Relaxed crystal structures

NaZnPO4 (P21/c), relaxed in r2SCAN:
{"group": "P2_1/c", "cell": {"a": 5.202, "b": 9.958, "c": 8.992, "beta": 124.96}, "sites": [["Na", "4e", 0.2006, 0.1165, 0.484], ["Zn", "4e", 0.3022, 0.67, 0.507], ["P", "4e", 0.42, 0.0983, 0.2195], ["O", "4e", 0.1125, 0.1267, 0.2018], ["O", "4e", 0.3058, 0.644, 0.0869], ["O", "4e", 0.4167, 0.1744, 0.0703], ["O", "4e", 0.472, 0.5531, 0.714]]}

Na3PO4 (I-42m), relaxed in r2SCAN:
{"group": "I-42m", "cell": {"a": 4.901, "c": 8.989}, "sites": [["P", "2a", 0, 0, 0], ["Na", "2b", 0, 0, 0.5], ["Na", "4d", 0, 0.5, 0.25], ["O", "8i", 0.1832, 0.1832, 0.0989]]}

NaZnPO4 (Cmcm), relaxed in r2SCAN:
{"group": "Cmcm", "cell": {"a": 5.996, "b": 9.022, "c": 5.998}, "sites": [["Na", "4a", 0, 0, 0], ["P", "4c", 0, 0.3624, 0.25], ["Zn", "4c", 0, 0.6552, 0.25], ["O", "8f", 0, 0.2602, 0.0432], ["O", "8g", 0.2038, 0.4678, 0.25]]}

NaZnPO4 (Cmcm), relaxed in PBEsol:
{"group": "Cmcm", "cell": {"a": 6.034, "b": 9.09, "c": 5.976}, "sites": [["Na", "4a", 0, 0, 0], ["P", "4c", 0, 0.3629, 0.25], ["Zn", "4c", 0, 0.6525, 0.25], ["O", "8f", 0, 0.2603, 0.0418], ["O", "8g", 0.2035, 0.4682, 0.25]]}

NaZnPO4 (P21/c), relaxed in PBEsol:
{"group": "P2_1/c", "cell": {"a": 5.219, "b": 10.043, "c": 9.001, "beta": 125.12}, "sites": [["Na", "4e", 0.1984, 0.119, 0.4817], ["Zn", "4e", 0.3039, 0.6676, 0.5104], ["P", "4e", 0.421, 0.0998, 0.2178], ["O", "4e", 0.1115, 0.1274, 0.1989], ["O", "4e", 0.3052, 0.6481, 0.0886], ["O", "4e", 0.4148, 0.1735, 0.0657], ["O", "4e", 0.4789, 0.5512, 0.7174]]}

NaZnPO4 (C2), relaxed in r2SCAN:
{"group": "C2", "cell": {"a": 10.53, "b": 6.554, "c": 5.285, "beta": 108.55}, "sites": [["Na", "2a", 0, 0.99, 0], ["Na", "2b", 0, 0.2692, 0.5], ["P", "4c", 0.3161, 0.254, 0.3766], ["Zn", "4c", 0.1752, 0.5463, 0.1009], ["O", "4c", 0.16, 0.2637, 0.2505], ["O", "4c", 0.3659, 0.4518, 0.2772], ["O", "4c", 0.3611, 0.2534, 0.6828], ["O", "4c", 0.3696, 0.0618, 0.2742]]}

Na2PO3 (P-31m), relaxed in r2SCAN:
{"group": "P-31m", "cell": {"a": 5.246, "c": 6}, "sites": [["Na", "2c", "1/3", "2/3", 0], ["Na", "2d", "1/3", "2/3", 0.5], ["P", "2e", 0, 0, 0.1824], ["O", "6k", 0.2831, 0, 0.249]]}

NaZnPO4 (Imma), relaxed in r2SCAN:
{"group": "Imma", "cell": {"a": 6.102, "b": 5.91, "c": 9.248}, "sites": [["Na", "4a", 0, 0, 0], ["P", "4e", 0, 0.25, 0.3619], ["Zn", "4e", 0, 0.25, 0.6433], ["O", "8h", 0, 0.0377, 0.264], ["O", "8i", 0.1997, 0.25, 0.4666]]}

NaZnPO4 (P21/c), relaxed in r2SCAN:
{"group": "P2_1/n", "cell": {"a": 10.302, "b": 6.533, "c": 5.321, "beta": 110.96}, "sites": [["Na", "4e", 0.0047, 0.1295, 0.2468], ["P", "4e", 0.3173, 0.1323, 0.127], ["Zn", "4e", 0.1536, 0.4186, 0.8372], ["O", "4e", 0.156, 0.1384, -0.0058], ["O", "4e", 0.3674, 0.329, 0.0282], ["O", "4e", 0.3669, 0.1319, 0.4359], ["O", "4e", 0.3755, 0.9391, 0.0362]]}

NaMgPO4 (P21/c), relaxed in r2SCAN:
{"group": "P2_1/n", "cell": {"a": 10.131, "b": 7.321, "c": 5.168, "beta": 115.71}, "sites": [["Na", "4e", -0.0138, 0.0985, 0.2405], ["P", "4e", 0.3072, 0.1959, 0.131], ["Mg", "4e", 0.1221, 0.4543, 0.8152], ["O", "4e", 0.1398, 0.1791, -0.0461], ["O", "4e", 0.3414, 0.3841, 0.0398], ["O", "4e", 0.3533, 0.1786, 0.4546], ["O", "4e", 0.3945, 1.0454, 0.0598]]}
